Relaxed point defects in BiSbIn2S6 (Pmn21)

Each is one defect in a periodic cell, named by the atoms that it adds and removes. Nearby atoms may have rearranged, and its site needn't be the most stable one. Unless it was free, the lattice is the bulk crystal's, which may come from another functional.

Bi in place of one In atom (Bi7In11S36Sb6, charge +2), relaxed in r2SCAN+rVV10:
60
Lattice="-3.8701 -9.2992 0 -11.6104 0 0 0 0 -13.2372" pbc="T T T"
S -9.677 -3.786 -13.013
S -5.806 -3.796 -12.967
S -1.936 -3.788 -12.959
In -13.537 -8.391 -12.662
In -9.679 -8.39 -12.656
In -5.798 -8.39 -12.649
S -11.603 -6.929 -11.731
S -7.738 -6.935 -11.742
S -3.863 -6.935 -11.731
Bi -11.599 -2.106 -11.197
Bi -7.738 -2.102 -11.195
Bi -3.867 -2.113 -11.24
S -5.794 -0.456 -10.457
S -1.939 -0.463 -10.455
S -9.671 -0.443 -10.451
S -5.792 -5.234 -9.365
S -13.548 -5.255 -9.34
S -9.685 -5.238 -9.338
Sb -11.599 -6.794 -8.572
Sb -7.736 -6.767 -8.62
Sb -3.865 -6.798 -8.614
S -11.617 -2.372 -8.171
S -7.715 -2.359 -8.171
S -3.848 -2.431 -8.218
In -9.661 -3.764 -7.208
In -5.836 -3.821 -7.205
In -1.888 -3.821 -7.19
S -13.56 -8.465 -6.931
S -5.774 -8.466 -6.919
S -9.723 -8.446 -6.947
S -11.595 -5.544 -6.35
S -7.738 -5.537 -6.377
S -3.881 -5.545 -6.379
In -11.571 -0.885 -6.075
In -7.81 -0.885 -6.075
Bi -3.89 -0.873 -6.074
S -9.698 -2.362 -5.098
S -5.827 -2.361 -5.093
S -1.96 -2.358 -5.093
Bi -13.548 -7.18 -4.545
Bi -9.724 -7.133 -4.512
Bi -5.769 -7.13 -4.518
S -11.606 -8.852 -3.857
S -3.875 -8.844 -3.852
S -7.74 -8.819 -3.794
S -11.629 -4.038 -2.722
S -7.731 -4.037 -2.73
S -3.874 -4.041 -2.692
Sb -9.683 -2.496 -1.954
Sb -5.811 -2.495 -1.878
Sb -1.942 -2.491 -1.87
S -13.552 -6.955 -1.576
S -9.679 -6.965 -1.594
S -5.836 -6.964 -1.585
In -11.618 -5.538 -0.613
In -7.759 -5.534 -0.615
In -3.876 -5.548 -0.612
S -11.609 -0.804 -0.286
S -7.73 -0.805 -0.288
S -3.867 -0.809 -0.303

Sb in place of one S atom (Bi6In12S35Sb7, charge -1), loosely relaxed in r2SCAN+rVV10:
60
Lattice="-3.8701 -9.2992 0 -11.6104 0 0 0 0 -13.2372" pbc="T T T"
S -9.677 -3.755 -12.951
S -1.932 -3.754 -12.964
S -5.799 -3.741 -12.966
In -13.527 -8.379 -12.663
In -9.665 -8.376 -12.691
In -5.802 -8.376 -12.665
S -11.593 -6.938 -11.727
S -7.735 -6.93 -11.73
S -3.857 -6.938 -11.731
Bi -11.604 -2.115 -11.163
Bi -7.727 -2.104 -11.158
Bi -3.862 -2.097 -11.18
S -9.666 -0.44 -10.459
S -5.798 -0.425 -10.479
S -1.93 -0.434 -10.463
S -9.678 -5.241 -9.402
S -13.563 -5.289 -9.339
S -5.792 -5.276 -9.342
Sb -7.733 -6.813 -8.562
Sb -11.607 -6.82 -8.545
Sb -3.876 -6.84 -8.512
S -3.86 -2.371 -8.218
S -11.615 -2.342 -8.197
S -7.7 -2.342 -8.233
In -9.651 -3.784 -7.294
In -5.797 -3.787 -7.228
In -1.929 -3.808 -7.243
S -9.675 -8.502 -6.939
S -5.856 -8.465 -6.927
S -13.498 -8.443 -6.933
S -11.56 -5.496 -6.422
S -7.769 -5.499 -6.429
S -3.884 -5.537 -6.365
In -7.764 -0.911 -6.07
In -3.873 -0.921 -6.068
In -11.622 -0.966 -6.048
S -9.622 -2.446 -5.166
S -2.022 -2.458 -5.137
S -5.825 -2.365 -5.134
Bi -9.67 -7.21 -4.597
Bi -13.517 -7.178 -4.522
Bi -5.844 -7.197 -4.528
S -11.573 -8.861 -3.846
S -7.779 -8.881 -3.839
Sb -3.865 -9.058 -3.551
S -3.89 -4.058 -2.694
S -11.604 -4.011 -2.699
S -7.735 -4.02 -2.681
Sb -1.946 -2.496 -1.952
Sb -9.671 -2.466 -1.911
Sb -5.812 -2.478 -1.933
S -9.684 -6.917 -1.58
S -13.525 -6.898 -1.542
S -5.844 -6.901 -1.541
In -11.601 -5.505 -0.574
In -7.764 -5.505 -0.574
In -3.877 -5.517 -0.576
S -11.6 -0.825 -0.271
S -7.737 -0.801 -0.298
S -3.858 -0.79 -0.3

Sb in place of one In atom (Bi6In11S36Sb7, charge +2), relaxed in r2SCAN+rVV10:
60
Lattice="-3.8701 -9.2992 0 -11.6104 0 0 0 0 -13.2372" pbc="T T T"
S -9.681 -3.784 -13.017
S -5.808 -3.791 -12.963
S -1.935 -3.785 -12.956
In -13.534 -8.386 -12.658
In -9.679 -8.379 -12.648
In -5.796 -8.383 -12.648
S -11.602 -6.913 -11.734
S -7.733 -6.922 -11.745
S -3.863 -6.926 -11.733
Bi -11.602 -2.098 -11.206
Bi -7.737 -2.097 -11.199
Bi -3.868 -2.089 -11.234
S -1.933 -0.45 -10.454
S -5.801 -0.445 -10.452
S -9.673 -0.442 -10.449
S -5.779 -5.189 -9.372
S -13.558 -5.245 -9.333
S -9.687 -5.214 -9.348
Sb -11.61 -6.777 -8.628
Sb -3.87 -6.781 -8.646
Sb -7.731 -6.742 -8.642
S -11.628 -2.392 -8.156
S -7.711 -2.358 -8.167
S -3.845 -2.329 -8.121
In -9.656 -3.767 -7.197
In -5.83 -3.807 -7.192
In -1.902 -3.82 -7.164
S -9.587 -8.551 -6.907
S -5.898 -8.58 -6.892
S -13.566 -8.477 -6.932
S -11.578 -5.576 -6.359
S -3.905 -5.555 -6.384
S -7.73 -5.529 -6.381
In -11.578 -0.899 -6.078
In -7.8 -0.885 -6.085
Sb -3.878 -0.894 -6.058
S -9.689 -2.362 -5.092
S -5.733 -2.302 -5.107
S -2.045 -2.325 -5.093
Bi -13.55 -7.18 -4.554
Bi -9.703 -7.177 -4.517
Bi -5.787 -7.189 -4.505
S -11.612 -8.858 -3.868
S -7.743 -8.935 -3.859
S -3.866 -8.867 -3.86
S -11.637 -4.024 -2.732
S -7.724 -4.021 -2.734
S -3.879 -4.035 -2.682
Sb -9.686 -2.492 -1.953
Sb -5.812 -2.484 -1.865
Sb -1.948 -2.485 -1.861
S -13.554 -6.956 -1.578
S -9.676 -6.967 -1.601
S -5.837 -6.966 -1.595
In -11.619 -5.531 -0.629
In -7.76 -5.525 -0.628
In -3.878 -5.545 -0.617
S -11.61 -0.797 -0.285
S -7.732 -0.797 -0.284
S -3.869 -0.807 -0.286

In in place of one S atom (Bi6In13S35Sb6, charge +1), loosely relaxed in r2SCAN+rVV10:
60
Lattice="-3.8701 -9.2992 0 -11.6104 0 0 0 0 -13.2372" pbc="T T T"
S -5.81 -3.969 -13.037
S -1.922 -3.995 -12.972
S -9.664 -3.98 -12.933
In -9.649 -8.556 -12.686
In -13.513 -8.554 -12.592
In -5.801 -8.551 -12.574
S -11.585 -7.091 -11.736
S -7.716 -7.059 -11.729
S -3.847 -7.101 -11.665
Bi -7.72 -2.264 -11.183
Bi -3.863 -2.256 -11.189
Bi -11.594 -2.349 -11.15
S -9.673 -0.639 -10.46
S -5.795 -0.583 -10.493
S -1.907 -0.641 -10.451
S -13.54 -5.122 -9.361
S -9.685 -5.141 -9.373
S -5.828 -5.072 -9.376
Sb -3.876 -6.662 -8.621
Sb -7.739 -6.637 -8.63
Sb -11.605 -6.677 -8.549
S -11.578 -2.329 -8.225
S -7.763 -2.195 -8.143
S -3.861 -2.195 -8.15
In -9.646 -3.652 -7.162
In -5.826 -3.575 -7.218
In -1.943 -3.617 -7.219
S -9.694 -8.367 -6.932
S -13.651 -8.323 -6.904
S -5.718 -8.349 -6.897
S -11.614 -5.384 -6.388
S -7.749 -5.368 -6.427
S -3.892 -5.328 -6.424
In -11.618 -0.795 -6.232
In -7.762 -0.757 -5.995
In -3.88 -0.766 -5.998
S -9.754 -2.165 -5.071
S -5.827 -2.222 -5.054
S -1.891 -2.182 -5.097
Bi -13.695 -6.888 -4.664
Bi -5.664 -6.904 -4.679
Bi -9.681 -7.051 -4.619
S -11.726 -8.602 -3.916
S -7.638 -8.614 -3.919
In -3.897 -9.077 -2.79
S -7.73 -4.219 -2.752
S -3.868 -4.254 -2.746
S -11.616 -4.216 -2.708
Sb -5.806 -2.681 -2.003
Sb -1.938 -2.688 -1.921
Sb -9.673 -2.649 -1.837
S -13.654 -7.202 -1.563
S -5.712 -7.223 -1.553
S -9.667 -7.123 -1.576
In -11.596 -5.72 -0.612
In -7.748 -5.699 -0.623
In -3.878 -5.681 -0.541
S -11.586 -1.057 -0.27
S -7.748 -0.994 -0.307
S -3.842 -0.971 -0.289

In in place of one S atom (Bi6In13S35Sb6, charge +3), loosely relaxed in r2SCAN+rVV10:
60
Lattice="-3.8701 -9.2992 0 -11.6104 0 0 0 0 -13.2372" pbc="T T T"
S -1.911 -3.859 -12.979
S -9.688 -3.818 -12.983
S -5.828 -3.849 -13.012
In -9.66 -8.484 -12.694
In -13.504 -8.456 -12.638
In -5.826 -8.453 -12.616
S -11.58 -7.004 -11.709
S -7.739 -6.982 -11.705
S -3.854 -7.03 -11.69
Bi -7.727 -2.167 -11.231
Bi -3.871 -2.175 -11.213
Bi -11.604 -2.194 -11
S -9.686 -0.514 -10.459
S -5.801 -0.515 -10.487
S -1.915 -0.52 -10.451
S -13.523 -5.179 -9.379
S -5.825 -5.171 -9.381
S -9.67 -5.239 -9.265
Sb -7.703 -6.796 -8.659
Sb -3.871 -6.717 -8.701
Sb -11.623 -6.791 -8.629
S -11.596 -2.404 -8.235
S -7.723 -2.303 -8.171
S -3.851 -2.262 -8.189
In -9.613 -3.677 -7.211
In -5.767 -3.676 -7.246
In -1.991 -3.713 -7.225
S -13.63 -8.5 -6.913
S -5.737 -8.47 -6.921
S -9.686 -8.436 -6.914
S -11.68 -5.521 -6.363
S -7.666 -5.527 -6.389
S -3.867 -5.46 -6.438
In -11.621 -0.888 -6.155
In -7.714 -0.855 -6.027
In -3.896 -0.848 -6.028
S -9.726 -2.295 -5.102
S -5.809 -2.324 -5.085
S -1.898 -2.259 -5.107
Bi -13.435 -6.981 -4.808
Bi -5.928 -6.967 -4.805
Bi -9.681 -7.114 -4.577
S -11.654 -8.716 -3.889
S -7.694 -8.704 -3.892
In -3.892 -8.588 -2.668
S -11.624 -4.181 -2.724
S -7.722 -4.191 -2.746
S -3.883 -4.177 -2.725
Sb -9.672 -2.623 -1.97
Sb -5.811 -2.607 -2.014
Sb -1.965 -2.635 -1.955
S -13.626 -7.033 -1.565
S -9.685 -7.01 -1.551
S -5.755 -7.055 -1.547
In -7.804 -5.561 -0.554
In -11.568 -5.567 -0.547
In -3.88 -5.536 -0.493
S -11.586 -0.789 -0.51
S -7.757 -0.867 -0.316
S -3.84 -0.868 -0.301

In in place of one S atom (Bi6In13S35Sb6, charge +5), loosely relaxed in r2SCAN+rVV10:
60
Lattice="-3.8701 -9.2992 0 -11.6104 0 0 0 0 -13.2372" pbc="T T T"
S -9.617 -3.771 -13.016
S -5.767 -3.767 -13.01
S -1.904 -3.707 -12.95
In -13.527 -8.408 -12.679
In -9.596 -8.367 -12.612
In -5.74 -8.395 -12.569
S -11.582 -6.859 -11.772
S -7.673 -6.907 -11.741
S -3.799 -6.899 -11.708
Bi -7.69 -2.269 -11.46
Bi -3.757 -2.242 -11.354
Bi -11.587 -2.156 -11.183
S -9.526 -0.485 -10.461
S -1.929 -0.556 -10.402
S -5.808 -0.512 -10.448
S -9.539 -5.13 -9.453
S -13.59 -4.989 -9.428
S -5.691 -5.151 -9.262
Sb -11.566 -6.433 -9.105
Sb -3.813 -6.729 -8.723
In -7.618 -0.031 -8.628
Sb -7.697 -6.937 -8.462
S -11.595 -2.408 -8.188
S -7.647 -2.464 -8.038
In -9.73 -3.869 -7.194
S -9.514 -8.51 -6.997
In -5.827 -4.087 -6.963
In -1.671 -3.996 -7.012
S -13.365 -8.725 -6.871
S -5.797 -8.441 -6.947
S -11.511 -5.718 -6.543
S -3.723 -5.548 -6.405
S -7.776 -5.579 -6.317
In -11.592 -0.923 -6.141
In -3.807 -0.736 -5.981
In -7.841 -1.318 -5.622
S -5.593 -2.399 -5.17
S -2.008 -2.327 -5.231
S -9.861 -2.576 -5.023
Bi -13.441 -7.306 -4.486
Bi -9.66 -7.232 -4.36
Bi -5.71 -7.186 -4.445
S -3.807 -8.923 -3.895
S -7.678 -8.837 -3.752
S -11.525 -8.985 -3.703
S -11.637 -4.002 -2.705
S -7.686 -4.03 -2.743
S -3.801 -4.042 -2.687
Sb -9.652 -2.49 -1.955
Sb -5.753 -2.501 -1.954
Sb -1.926 -2.457 -1.925
S -13.502 -6.95 -1.579
S -5.752 -7.001 -1.561
S -9.66 -6.947 -1.575
In -11.586 -5.499 -0.677
In -7.678 -5.55 -0.65
In -3.845 -5.566 -0.636
S -7.669 -0.757 -0.319
S -11.543 -0.784 -0.227
S -3.853 -0.799 -0.244

In in place of one S atom (Bi6In13S35Sb6, charge -1), relaxed in r2SCAN+rVV10:
60
Lattice="-3.8701 -9.2992 0 -11.6104 0 0 0 0 -13.2372" pbc="T T T"
S -5.8 -3.762 -13.023
S -9.674 -3.782 -12.905
S -1.931 -3.778 -12.942
In -9.662 -8.392 -12.686
In -13.511 -8.399 -12.62
In -5.822 -8.389 -12.62
S -3.858 -6.954 -11.736
S -11.59 -6.94 -11.733
S -7.734 -6.909 -11.746
Bi -11.605 -2.194 -11.228
Bi -7.721 -2.116 -11.159
Bi -3.86 -2.106 -11.177
S -9.679 -0.493 -10.455
S -1.913 -0.477 -10.458
S -5.794 -0.427 -10.467
S -13.56 -5.245 -9.353
S -9.672 -5.242 -9.409
S -5.797 -5.195 -9.384
Sb -11.597 -6.77 -8.559
Sb -3.867 -6.752 -8.556
Sb -7.738 -6.731 -8.629
S -11.612 -2.504 -8.322
S -3.85 -2.357 -8.185
S -7.723 -2.332 -8.194
In -9.641 -3.799 -7.207
In -5.803 -3.778 -7.203
In -1.957 -3.827 -7.162
S -9.679 -8.482 -6.932
S -5.794 -8.472 -6.928
S -13.572 -8.436 -6.929
In -11.614 -0.852 -6.474
S -11.579 -5.497 -6.406
S -7.766 -5.481 -6.439
S -3.888 -5.48 -6.371
In -7.75 -0.858 -6.073
In -3.877 -0.879 -6.078
S -9.79 -2.223 -5.183
S -1.847 -2.243 -5.165
S -5.826 -2.34 -5.118
Bi -9.663 -7.222 -4.525
Bi -13.602 -7.297 -4.388
Bi -5.762 -7.324 -4.413
S -11.566 -8.868 -3.823
S -7.785 -8.902 -3.823
In -11.61 -0.06 -3.222
S -3.873 -4.084 -2.755
S -11.603 -4 -2.679
S -7.759 -4.015 -2.732
Sb -5.805 -2.536 -2.039
Sb -1.906 -2.446 -1.969
Sb -9.725 -2.403 -1.876
S -9.685 -6.921 -1.572
S -13.565 -6.955 -1.529
S -5.804 -6.967 -1.534
In -11.611 -5.499 -0.572
In -7.752 -5.49 -0.615
In -3.878 -5.499 -0.583
S -11.591 -0.835 -0.325
S -7.742 -0.802 -0.285
S -3.845 -0.786 -0.282

In in place of one S atom (Bi6In13S35Sb6, charge -3), loosely relaxed in r2SCAN+rVV10:
60
Lattice="-3.8701 -9.2992 0 -11.6104 0 0 0 0 -13.2372" pbc="T T T"
S -5.776 -3.731 -12.993
S -1.983 -3.681 -13.046
S -9.712 -3.752 -12.814
In -9.688 -8.349 -12.73
In -13.463 -8.371 -12.606
In -5.907 -8.303 -12.601
S -7.79 -6.831 -11.754
S -3.844 -6.974 -11.733
S -11.591 -6.904 -11.708
Bi -11.555 -2.226 -11.235
Bi -7.704 -2.129 -11.168
Bi -3.847 -2.038 -11.229
S -5.792 -0.387 -10.497
S -1.886 -0.434 -10.499
S -9.667 -0.517 -10.447
S -5.748 -5.301 -9.357
S -9.578 -5.21 -9.442
S -13.591 -5.422 -9.299
Sb -7.739 -6.764 -8.618
Sb -11.647 -6.959 -8.392
Sb -3.909 -6.911 -8.424
S -7.631 -2.314 -8.261
S -11.664 -2.402 -8.21
S -3.829 -2.425 -8.203
In -9.598 -3.812 -7.364
In -1.931 -3.922 -7.235
In -5.796 -3.838 -7.218
S -9.668 -8.506 -6.905
S -13.391 -8.325 -6.915
S -5.91 -8.461 -6.848
S -11.494 -5.481 -6.399
S -7.742 -5.507 -6.449
S -3.902 -5.566 -6.318
In -11.617 -0.983 -6.106
In -7.76 -0.919 -6.066
In -3.854 -0.915 -6.107
S -9.535 -2.518 -5.234
S -5.795 -2.359 -5.153
S -2.059 -2.518 -5.117
Bi -9.627 -7.228 -4.529
Bi -5.83 -7.317 -4.314
Bi -13.489 -7.116 -4.284
S -7.81 -8.965 -3.792
S -11.555 -8.852 -3.83
In -15.352 -9.222 -3.583
S -3.917 -4.214 -2.778
S -7.658 -4.085 -2.746
S -11.641 -3.909 -2.725
Sb -2.077 -2.547 -2.307
Sb -5.897 -2.586 -2.065
Sb -10.052 -1.987 -2.013
S -9.733 -6.829 -1.586
S -13.486 -6.867 -1.494
S -5.826 -6.916 -1.486
In -7.808 -5.399 -0.607
In -3.862 -5.484 -0.527
In -11.588 -5.352 -0.49
S -11.556 -0.81 -0.301
S -7.738 -0.756 -0.312
S -3.859 -0.694 -0.285

In in place of one S atom (Bi6In13S35Sb6, charge +2, atomic moments summing to 0.6 μB), relaxed in r2SCAN+rVV10:
60
Lattice="-3.8701 -9.2992 0 -11.6104 0 0 0 0 -13.2372" pbc="T T T"
S -5.825 -3.863 -13.028
S -1.918 -3.877 -12.982
S -9.677 -3.848 -12.972
In -9.658 -8.478 -12.701
In -13.501 -8.458 -12.608
In -5.823 -8.45 -12.602
S -11.576 -7 -11.728
S -7.736 -6.979 -11.723
S -3.852 -7.018 -11.691
Bi -7.724 -2.169 -11.204
Bi -3.874 -2.172 -11.196
Bi -11.597 -2.207 -11.143
S -9.674 -0.532 -10.45
S -5.799 -0.499 -10.485
S -1.918 -0.536 -10.456
S -13.525 -5.183 -9.379
S -5.82 -5.159 -9.384
S -9.664 -5.227 -9.317
Sb -3.863 -6.717 -8.685
Sb -11.609 -6.763 -8.593
Sb -7.716 -6.756 -8.65
S -11.581 -2.396 -8.24
S -7.747 -2.292 -8.16
S -3.848 -2.261 -8.18
In -9.639 -3.71 -7.189
In -5.786 -3.662 -7.249
In -1.955 -3.701 -7.234
S -13.635 -8.457 -6.903
S -5.728 -8.453 -6.907
S -9.687 -8.44 -6.925
S -11.638 -5.481 -6.382
S -7.695 -5.491 -6.406
S -3.869 -5.428 -6.445
In -11.612 -0.898 -6.198
In -7.736 -0.841 -6.017
In -3.886 -0.839 -6.02
S -9.728 -2.271 -5.086
S -5.814 -2.307 -5.085
S -1.898 -2.255 -5.108
Bi -5.841 -6.956 -4.774
Bi -13.561 -6.972 -4.743
Bi -9.702 -7.121 -4.594
S -11.697 -8.703 -3.889
S -7.674 -8.687 -3.899
In -3.893 -8.768 -2.705
S -11.623 -4.157 -2.718
S -7.727 -4.16 -2.748
S -3.873 -4.162 -2.736
Sb -5.806 -2.592 -2.008
Sb -9.678 -2.59 -1.937
Sb -1.959 -2.609 -1.949
S -13.647 -7.08 -1.563
S -5.728 -7.093 -1.561
S -9.677 -7.017 -1.573
In -11.579 -5.589 -0.577
In -7.781 -5.576 -0.584
In -3.88 -5.555 -0.527
S -11.59 -0.881 -0.353
S -7.751 -0.881 -0.309
S -3.843 -0.878 -0.296

In in place of one S atom (Bi6In13S35Sb6, charge +4, atomic moments summing to 0.7 μB), loosely relaxed in r2SCAN+rVV10:
60
Lattice="-3.8701 -9.2992 0 -11.6104 0 0 0 0 -13.2372" pbc="T T T"
S -9.61 -3.819 -13.022
S -5.758 -3.823 -13.009
S -1.884 -3.765 -12.97
In -13.515 -8.446 -12.679
In -9.569 -8.451 -12.632
In -5.738 -8.454 -12.576
S -11.549 -6.918 -11.77
S -7.669 -6.98 -11.73
S -3.796 -6.94 -11.697
Bi -7.684 -2.315 -11.432
Bi -3.747 -2.315 -11.34
Bi -11.565 -2.195 -11.174
S -5.756 -0.602 -10.471
S -9.527 -0.527 -10.484
S -1.922 -0.615 -10.406
S -9.488 -5.168 -9.426
S -2.281 -4.657 -9.449
S -5.814 -5.141 -9.268
Sb -11.634 -6.355 -9.154
Sb -3.821 -6.574 -8.775
In -11.43 -9.185 -8.682
Sb -7.695 -6.93 -8.447
S -11.549 -2.383 -8.187
S -7.644 -2.368 -8.039
In -9.716 -3.852 -7.188
In -1.696 -3.936 -7.053
In -5.865 -4.023 -6.968
S -13.401 -8.675 -6.862
S -9.503 -8.516 -6.908
S -5.795 -8.439 -6.912
S -11.543 -5.659 -6.526
S -3.773 -5.486 -6.401
S -7.778 -5.558 -6.306
In -11.575 -0.897 -6.127
In -3.794 -0.726 -5.913
In -7.814 -1.209 -5.667
S -1.987 -2.316 -5.222
S -5.614 -2.381 -5.137
S -9.808 -2.527 -5.024
Bi -13.447 -7.256 -4.554
Bi -9.663 -7.204 -4.378
Bi -5.7 -7.171 -4.449
S -3.798 -8.892 -3.883
S -11.547 -8.927 -3.708
S -7.675 -8.801 -3.709
S -11.607 -4.059 -2.717
S -7.678 -4.093 -2.74
S -3.794 -4.079 -2.692
Sb -9.634 -2.551 -1.984
Sb -5.745 -2.544 -1.952
Sb -1.91 -2.489 -1.921
S -13.496 -6.994 -1.57
S -9.651 -6.991 -1.557
S -5.741 -7.027 -1.541
In -11.583 -5.552 -0.674
In -7.679 -5.597 -0.625
In -3.823 -5.607 -0.63
S -3.819 -0.872 -0.287
S -7.652 -0.807 -0.308
S -11.546 -0.828 -0.229

In in place of one S atom (Bi6In13S35Sb6, charge -2, atomic moments summing to 0.6 μB), loosely relaxed in r2SCAN+rVV10:
60
Lattice="-3.8701 -9.2992 0 -11.6104 0 0 0 0 -13.2372" pbc="T T T"
S -5.789 -3.716 -13.003
S -1.944 -3.711 -12.977
S -9.695 -3.738 -12.872
In -9.668 -8.352 -12.707
In -13.507 -8.368 -12.644
In -5.84 -8.333 -12.631
S -7.75 -6.865 -11.756
S -11.595 -6.915 -11.735
S -3.853 -6.934 -11.74
Bi -11.594 -2.161 -11.217
Bi -7.723 -2.097 -11.165
Bi -3.856 -2.061 -11.204
S -9.671 -0.461 -10.459
S -5.794 -0.392 -10.484
S -1.912 -0.428 -10.474
S -9.659 -5.276 -9.417
S -5.784 -5.266 -9.373
S -13.567 -5.34 -9.329
Sb -7.742 -6.785 -8.61
Sb -11.619 -6.871 -8.489
Sb -3.886 -6.84 -8.5
S -11.631 -2.428 -8.243
S -3.849 -2.397 -8.201
S -7.695 -2.342 -8.235
In -9.636 -3.82 -7.294
In -1.94 -3.871 -7.208
In -5.808 -3.822 -7.222
S -9.671 -8.523 -6.928
S -5.832 -8.506 -6.894
S -13.503 -8.422 -6.925
S -7.762 -5.508 -6.454
S -11.539 -5.513 -6.409
S -3.892 -5.53 -6.359
In -11.611 -0.912 -6.201
In -7.762 -0.901 -6.074
In -3.868 -0.925 -6.079
S -9.658 -2.405 -5.197
S -5.827 -2.373 -5.14
S -1.97 -2.42 -5.137
Bi -9.648 -7.257 -4.536
Bi -5.786 -7.355 -4.386
Bi -13.568 -7.239 -4.399
S -7.801 -8.956 -3.797
S -11.572 -8.881 -3.827
In -11.534 -0.027 -3.358
S -3.892 -4.087 -2.749
S -11.608 -3.96 -2.688
S -7.743 -3.977 -2.707
Sb -1.941 -2.443 -2.08
Sb -5.83 -2.512 -2.034
Sb -9.798 -2.277 -1.897
S -9.696 -6.869 -1.583
S -13.536 -6.889 -1.53
S -5.826 -6.905 -1.526
In -3.87 -5.47 -0.573
In -7.772 -5.432 -0.608
In -11.608 -5.433 -0.548
S -11.568 -0.801 -0.337
S -7.743 -0.77 -0.312
S -3.845 -0.731 -0.294

In in place of one Bi atom (Bi5In13S36Sb6, charge -2), relaxed in r2SCAN+rVV10:
60
Lattice="-3.8701 -9.2992 0 -11.6104 0 0 0 0 -13.2372" pbc="T T T"
S -9.678 -3.789 -13.008
S -5.867 -3.816 -13.025
S -1.89 -3.818 -13.028
In -13.539 -8.375 -12.664
In -9.62 -8.443 -12.662
In -5.844 -8.442 -12.663
S -11.593 -6.928 -11.765
S -3.865 -6.918 -11.751
S -7.727 -6.919 -11.744
Bi -7.656 -2.019 -11.151
In -3.87 -2.357 -11.053
Bi -11.696 -2.015 -11.149
S -9.674 -0.433 -10.458
S -5.848 -0.359 -10.433
S -1.892 -0.35 -10.426
S -13.531 -5.265 -9.31
S -9.666 -5.28 -9.319
S -5.81 -5.261 -9.32
Sb -11.603 -6.837 -8.566
Sb -7.725 -6.836 -8.574
Sb -3.873 -6.825 -8.602
S -11.596 -2.374 -8.189
S -7.722 -2.374 -8.189
S -3.852 -2.299 -8.111
In -9.662 -3.784 -7.215
In -5.764 -3.751 -7.21
In -1.947 -3.757 -7.21
S -13.545 -8.49 -6.922
S -9.689 -8.487 -6.899
S -5.799 -8.486 -6.913
S -11.608 -5.537 -6.362
S -7.728 -5.545 -6.367
S -3.866 -5.544 -6.373
In -11.624 -0.908 -6.068
In -7.742 -0.904 -6.068
In -3.877 -0.935 -5.994
S -9.687 -2.351 -5.135
S -5.848 -2.365 -5.085
S -1.915 -2.369 -5.086
Bi -13.548 -7.18 -4.555
Bi -9.684 -7.156 -4.563
Bi -5.798 -7.174 -4.564
S -3.864 -8.854 -3.859
S -11.61 -8.842 -3.854
S -7.739 -8.826 -3.853
S -11.597 -4.06 -2.761
S -7.764 -4.053 -2.764
S -3.877 -4.007 -2.707
Sb -9.682 -2.544 -1.945
Sb -5.804 -2.459 -1.876
Sb -1.954 -2.464 -1.88
S -13.572 -6.952 -1.595
S -9.688 -6.964 -1.582
S -5.8 -6.956 -1.586
In -11.614 -5.521 -0.628
In -7.75 -5.528 -0.638
In -3.887 -5.506 -0.597
S -3.868 -0.809 -0.371
S -11.604 -0.798 -0.303
S -7.74 -0.8 -0.309

In in place of one Sb atom (Bi6In13S36Sb5, charge -2), relaxed in r2SCAN+rVV10:
60
Lattice="-3.8701 -9.2992 0 -11.6104 0 0 0 0 -13.2372" pbc="T T T"
S -9.676 -3.775 -12.964
S -5.812 -3.767 -12.986
S -1.929 -3.771 -12.983
In -13.553 -8.409 -12.685
In -9.668 -8.423 -12.678
In -5.773 -8.39 -12.68
S -3.852 -6.9 -11.79
S -11.6 -6.971 -11.727
S -7.731 -6.967 -11.726
Bi -7.73 -2.163 -11.115
Bi -3.855 -2.155 -11.147
Bi -11.613 -2.135 -11.087
S -9.656 -0.461 -10.462
S -5.793 -0.481 -10.462
S -1.94 -0.451 -10.456
S -9.683 -5.167 -9.365
S -13.413 -5.112 -9.402
S -5.957 -5.099 -9.411
In -3.886 -7.132 -8.794
Sb -7.699 -6.657 -8.661
Sb -11.659 -6.663 -8.65
S -3.853 -2.362 -8.18
S -11.616 -2.333 -8.153
S -7.717 -2.341 -8.148
In -5.746 -3.838 -7.203
In -1.988 -3.848 -7.192
In -9.666 -3.726 -7.202
S -5.877 -8.556 -6.883
S -13.501 -8.549 -6.883
S -9.676 -8.537 -6.885
S -11.588 -5.517 -6.372
S -7.767 -5.511 -6.375
S -3.877 -5.496 -6.266
In -11.631 -0.884 -6.039
In -7.743 -0.894 -6.014
In -3.886 -0.915 -6.008
S -9.707 -2.362 -5.067
S -5.83 -2.382 -5.094
S -1.93 -2.375 -5.091
Bi -5.807 -7.156 -4.664
Bi -13.563 -7.142 -4.672
Bi -9.68 -7.231 -4.601
S -3.87 -8.789 -3.851
S -11.62 -8.836 -3.806
S -7.743 -8.845 -3.799
S -11.607 -4.057 -2.686
S -7.749 -4.043 -2.692
S -3.872 -4.018 -2.709
Sb -9.681 -2.497 -1.93
Sb -5.819 -2.469 -1.93
Sb -1.933 -2.487 -1.94
S -13.53 -6.955 -1.588
S -5.837 -6.945 -1.586
S -9.682 -6.944 -1.546
In -3.872 -5.552 -0.657
In -11.622 -5.546 -0.579
In -7.745 -5.537 -0.581
S -11.608 -0.833 -0.266
S -7.735 -0.842 -0.269
S -3.856 -0.836 -0.281
